Relaxed point defects in ErVO4 (I41/a)

Each is one defect in a periodic cell, named by the atoms that it adds and removes. Nearby atoms may have rearranged, and its site needn't be the most stable one. Unless it was free, the lattice is the bulk crystal's, which may come from another functional.

One interstitial Ca atom (CaEr10O40V10, charge +2), loosely relaxed in r2SCAN:
61
Lattice="7.484 2.4947 -5.5294 -2.4947 7.484 -5.5294 7.484 2.4947 5.5294" pbc="T T T"
O 5.777 9.989 -7.899
O 4.18 7.472 -7.801
Er 7.477 6.251 -7
V 4.997 8.741 -6.952
O 8.635 9.561 -6.094
O 1.207 7.996 -6.04
O 6.237 7.972 -6.014
O 3.766 9.505 -6.034
O 6.146 5.389 -5.159
O -1.225 6.912 -5.154
O 1.172 5.379 -5.059
O 3.479 6.989 -5.096
O 8.792 7.108 -5.149
O 11.222 10.538 -5.031
Er 7.53 3.421 -4.295
V 4.779 6.179 -4.332
V 10.161 6.321 -4.322
Er 7.42 9.073 -4.292
Er 2.483 8.754 -4.167
Er 2.544 3.723 -4.098
V -0.003 6.22 -4.126
V 9.972 11.245 -4.103
Ca 7.47 6.237 -3.692
O 5.613 7.447 -3.453
O 9.337 5.052 -3.441
O 5.743 2.59 -3.252
O 0.741 7.544 -3.316
O 9.201 9.927 -3.256
O -0.802 4.985 -3.211
O 4.253 5.001 -3.222
O 10.685 7.515 -3.23
O 6.682 9.995 -2.367
O 3.283 2.541 -2.276
O 1.73 5.01 -2.329
O 11.727 5.027 -2.277
O 3.22 7.494 -2.28
O 13.215 7.497 -2.324
O 6.899 5.004 -2.018
O 8.052 7.504 -2.039
Er 9.972 3.819 -1.467
Er 4.984 8.681 -1.473
V 2.465 1.273 -1.426
Er 5.067 3.778 -1.389
V 2.457 6.248 -1.37
V 12.49 6.264 -1.36
Er 9.886 8.732 -1.394
V 7.48 6.261 -0.948
O 13.805 5.435 -0.574
O 1.225 2.032 -0.481
O 3.704 5.465 -0.427
O 8.927 5.506 -0.371
O 6.029 6.998 -0.364
O 11.244 7.055 -0.414
O 3.975 3.03 0.429
O 8.703 3.097 0.376
O 11.226 4.476 0.489
O 6.286 4.621 0.488
V 7.476 3.784 1.403
Er 4.918 6.287 1.434
O 6.728 2.464 2.214
O 8.263 5.027 2.317

One interstitial Ca atom (CaEr10O40V10, atomic moments summing to 1.9 μB), loosely relaxed in r2SCAN:
61
Lattice="7.484 2.4947 -5.5294 -2.4947 7.484 -5.5294 7.484 2.4947 5.5294" pbc="T T T"
O 4.209 7.523 -7.797
O 5.752 9.929 -7.775
Er 7.591 6.287 -6.82
V 4.964 8.738 -6.833
O 8.568 9.251 -6.324
O 1.224 7.954 -5.994
O 6.174 7.883 -5.898
O 1.306 5.419 -5.115
O 3.687 7.06 -5.115
O 6.276 5.464 -4.988
O -1.292 7.012 -4.985
O 8.734 6.869 -4.822
Ca 9.98 8.726 -4.81
O 11.221 10.589 -4.829
Er 2.487 3.657 -4.211
V 0.033 6.206 -4.228
V 4.956 6.269 -4.225
Er 2.495 8.82 -4.211
Er 7.481 3.745 -4.134
Er 7.222 8.658 -4.035
V 10.068 6.051 -3.924
V 9.894 11.405 -3.931
O 4.089 5.111 -3.295
O 0.893 7.369 -3.295
O 5.732 2.779 -3.215
O 9.226 4.705 -3.208
O -0.647 5.007 -3.175
O 5.635 7.472 -3.176
O 10.867 7.529 -3.187
O 9.095 9.934 -3.19
O 3.352 2.382 -2.409
O 1.801 4.658 -2.36
O 11.611 5.099 -2.408
O 3.188 7.814 -2.364
O 8.266 7.444 -2.268
O 6.716 5.038 -2.246
O 13.311 7.627 -2.207
O 6.647 9.838 -2.211
V 2.494 6.237 -1.936
V 12.47 6.301 -1.45
V 2.492 1.186 -1.447
Er 10.039 3.613 -1.384
Er 4.927 3.867 -1.384
Er 9.981 8.73 -1.375
V 7.503 6.231 -1.307
Er 4.886 8.684 -1.295
O 3.904 5.716 -0.798
O 1.265 1.98 -0.543
O 6.186 2.089 -0.477
O 8.778 5.398 -0.481
O 13.694 5.502 -0.545
O 11.248 7.009 -0.46
O 6.299 7.089 -0.366
O 3.757 3.052 0.437
O 11.21 4.433 0.44
O 8.774 2.926 0.464
O 6.192 4.563 0.466
V 7.483 3.743 1.308
Er 5.248 6.314 1.497
O 6.723 2.549 2.265
O 8.238 4.942 2.261

One interstitial Ca atom (CaEr10O40V10, charge -2), loosely relaxed in r2SCAN:
61
Lattice="7.484 2.4947 -5.5294 -2.4947 7.484 -5.5294 7.484 2.4947 5.5294" pbc="T T T"
O 4.183 7.54 -7.764
O 5.749 9.905 -7.744
Er 7.596 6.297 -6.802
V 4.949 8.738 -6.772
O 8.521 9.151 -6.369
O 1.192 7.906 -5.993
O 6.134 7.8 -5.837
O 1.365 5.33 -5.115
O 3.647 7.097 -5.117
O 6.26 10.318 -5.075
O 6.316 5.421 -4.967
O -1.325 7.023 -4.965
Ca 9.988 8.713 -4.904
O 8.74 6.854 -4.782
O 11.232 10.569 -4.778
V 0.022 6.136 -4.296
V 4.98 6.3 -4.279
Er 2.536 3.633 -4.211
Er 2.459 8.794 -4.213
Er 7.485 3.723 -4.145
Er 7.245 8.6 -4.003
V 10.086 6.032 -3.893
V 9.877 11.385 -3.879
O 4.022 5.183 -3.324
O 0.964 7.255 -3.324
O 5.714 2.818 -3.246
O 9.251 4.639 -3.238
O -0.622 4.963 -3.152
O 5.622 7.483 -3.154
O 10.88 7.548 -3.217
O 9.089 9.855 -3.213
O 3.428 2.309 -2.429
O 11.559 5.108 -2.428
O 1.864 4.553 -2.297
O 3.148 7.859 -2.316
O 6.72 5.034 -2.218
O 8.297 7.382 -2.237
O 13.338 7.639 -2.205
O 6.621 9.785 -2.206
V 2.5 6.21 -2.052
V 2.464 1.157 -1.467
V 12.504 6.279 -1.476
Er 10.067 3.536 -1.404
Er 4.911 3.901 -1.403
Er 9.985 8.705 -1.362
Er 4.883 8.631 -1.267
V 7.527 6.189 -1.24
O 3.968 5.773 -0.842
O 1.253 1.98 -0.558
O 13.717 5.467 -0.561
O 6.145 2.134 -0.474
O 8.832 5.311 -0.484
O 11.285 7 -0.468
O 6.356 7.144 -0.297
O 3.753 3.066 0.425
O 11.221 4.366 0.436
O 6.227 4.621 0.448
V 7.487 3.724 1.286
Er 5.24 6.338 1.527
O 6.663 2.584 2.255
O 8.307 4.869 2.254

One interstitial Ca atom (CaEr10O40V10, charge -1, atomic moments summing to 2.8 μB), loosely relaxed in r2SCAN:
61
Lattice="7.484 2.4947 -5.5294 -2.4947 7.484 -5.5294 7.484 2.4947 5.5294" pbc="T T T"
O 4.194 7.554 -7.784
O 5.762 9.919 -7.761
Er 7.609 6.311 -6.793
V 4.97 8.747 -6.812
O 8.56 9.226 -6.373
O 1.221 7.95 -6.007
O 6.163 7.867 -5.883
O 1.314 5.408 -5.121
O 3.681 7.071 -5.123
O 6.265 10.379 -5.062
O 6.26 5.452 -4.983
O -1.277 7.026 -4.983
Ca 9.978 8.73 -4.857
O 8.682 6.909 -4.825
O 11.273 10.555 -4.826
Er 2.507 3.63 -4.231
V 0.039 6.197 -4.24
V 4.949 6.281 -4.235
Er 2.476 8.845 -4.231
Er 7.481 3.743 -4.128
Er 7.23 8.634 -4.017
V 10.06 6.057 -3.882
V 9.894 11.405 -3.881
O 4.075 5.122 -3.312
O 0.902 7.363 -3.317
O 5.749 2.814 -3.204
O 9.21 4.676 -3.201
O -0.639 5.02 -3.164
O 5.629 7.46 -3.162
O 10.899 7.593 -3.211
O 9.06 9.868 -3.21
O 3.358 2.364 -2.415
O 1.816 4.64 -2.372
O 11.609 5.114 -2.415
O 3.176 7.826 -2.38
O 8.281 7.411 -2.254
O 6.704 5.048 -2.233
O 13.328 7.64 -2.189
O 6.628 9.825 -2.192
V 2.5 6.233 -1.988
V 2.482 1.176 -1.455
V 12.481 6.31 -1.459
Er 10.054 3.619 -1.373
Er 4.914 3.861 -1.371
Er 9.98 8.729 -1.397
V 7.5 6.22 -1.284
Er 4.863 8.66 -1.264
O 3.916 5.739 -0.838
O 1.273 1.99 -0.544
O 6.194 2.111 -0.464
O 8.769 5.373 -0.467
O 13.688 5.495 -0.548
O 11.249 7.013 -0.475
O 6.311 7.105 -0.351
O 3.786 3.069 0.43
O 11.177 4.413 0.435
O 6.206 4.591 0.469
V 7.483 3.743 1.309
Er 5.243 6.34 1.513
O 6.702 2.568 2.269
O 8.261 4.921 2.267

One interstitial Ca atom (CaEr10O40V10, charge +1, atomic moments summing to 0.9 μB), loosely relaxed in r2SCAN:
61
Lattice="7.484 2.4947 -5.5294 -2.4947 7.484 -5.5294 7.484 2.4947 5.5294" pbc="T T T"
O 4.199 7.516 -7.816
O 5.733 9.935 -7.784
Er 7.567 6.271 -6.849
V 4.954 8.731 -6.846
O 8.571 9.246 -6.298
O 1.221 7.96 -5.986
O 6.172 7.888 -5.913
O 1.3 5.423 -5.11
O 3.692 7.054 -5.11
O 6.285 5.471 -4.991
O -1.3 7.005 -4.989
O 8.774 6.839 -4.82
Ca 9.979 8.731 -4.794
O 11.181 10.625 -4.825
Er 2.472 3.677 -4.194
V 0.03 6.211 -4.221
V 4.96 6.264 -4.219
Er 2.511 8.798 -4.195
Er 7.482 3.744 -4.143
Er 7.202 8.667 -4.051
V 10.067 6.053 -3.936
V 9.89 11.407 -3.937
O 4.093 5.115 -3.278
O 0.888 7.368 -3.282
O 5.704 2.78 -3.229
O 9.258 4.707 -3.224
O -0.653 5.002 -3.18
O 5.641 7.476 -3.181
O 10.837 7.491 -3.186
O 9.12 9.97 -3.186
O 3.351 2.389 -2.401
O 11.616 5.092 -2.4
O 1.795 4.661 -2.343
O 6.736 5.032 -2.257
O 8.274 7.451 -2.287
O 3.195 7.808 -2.347
O 13.288 7.615 -2.225
O 6.669 9.849 -2.225
V 2.496 6.234 -1.917
V 2.49 1.193 -1.439
Er 10.03 3.592 -1.385
Er 4.939 3.887 -1.386
V 12.473 6.293 -1.441
V 7.514 6.237 -1.318
Er 4.908 8.698 -1.321
Er 9.98 8.73 -1.341
O 3.901 5.716 -0.767
O 1.261 1.979 -0.542
O 6.176 2.081 -0.486
O 8.788 5.404 -0.49
O 13.703 5.506 -0.545
O 11.25 7.004 -0.454
O 6.3 7.083 -0.381
O 8.781 2.937 0.462
O 3.731 3.038 0.452
O 11.234 4.445 0.455
O 6.186 4.55 0.463
V 7.484 3.742 1.308
Er 5.268 6.305 1.48
O 6.735 2.541 2.262
O 8.227 4.949 2.26
